Computed properties of Ca4SiI2Br2 (P-42m)

Ca4SiI2Br2 was modelled from Ca4SiBr4 (P-43m; itself a randomly generated crystal) by replacing 50% of the Br by I in an ordered pattern.

Method
The geometry is from LDA (GPAW, 500 eV cutoff) under symmetry constraints. Single-point runs followed with the hybrid HSE06 (VASP) and rSCAN (Quantum ESPRESSO). Values from the machine-learned potential PET-OMAD-S follow a separate relaxation.

Computing times, on virtual CPUs of a shared server
Method | k-points | One run
LDA (GPAW) | 4×4×4 | 4.6 min on 2 CPUs
rSCAN (Quantum ESPRESSO) | 4×4×4 | not given
HSE06 (VASP) | 2×2×2 | not given
PET-OMAD-S | n/a | under 1 s on 1 CPU
One run is the wall time to compute the 9-atom cell from scratch, at fixed geometry with those k-points, plus any analysis of its bands, orbitals and charges, which differs between methods.

A machine-learned potential finds that this structure, once disturbed, distorts and gains at least 21 meV per atom. Spin-orbit coupling is left out of the properties listed below, though the crystal holds I. The formation energy's elemental references include the Br2 molecule and the I2 molecule.

Structure
data_Ca4SiI2Br2
_symmetry_space_group_name_H-M 'P-42m'
_symmetry_Int_Tables_number 111
_cell_length_a 6.902
_cell_length_b 6.902
_cell_length_c 6.809
_cell_angle_alpha 90
_cell_angle_beta 90
_cell_angle_gamma 90
loop_
_atom_site_label
_atom_site_fract_x
_atom_site_fract_y
_atom_site_fract_z
Si1 0.5 0.5 0.5
Ca1 0.2544 0.2544 0.7261
Br1 0 0 0
I1 0 0.5 0
Br2 0 0 0.5

Ca has 2 Br at 2.92 to 3.11, 2 I at 3.07 and 1 Si at 2.85 Å.

Properties
Band gap (eV): LDA gives 0.27, HSE06 gives 0.87, rSCAN gives 0.57
Formation energy (eV/atom): LDA gives −1.313, PET-OMAD-S gives −1.174
Volume per atom (Å³): LDA gives 36.04, PET-OMAD-S gives 37.61

The LDA gap is so narrow that the bands may be crossed or inverted.

Stability
At 0 K, LDA finds no imaginary vibration at the zone centre, though PBE in the program VASP finds it unstable, with imaginary vibration at the zone centre (down to 30i cm⁻¹).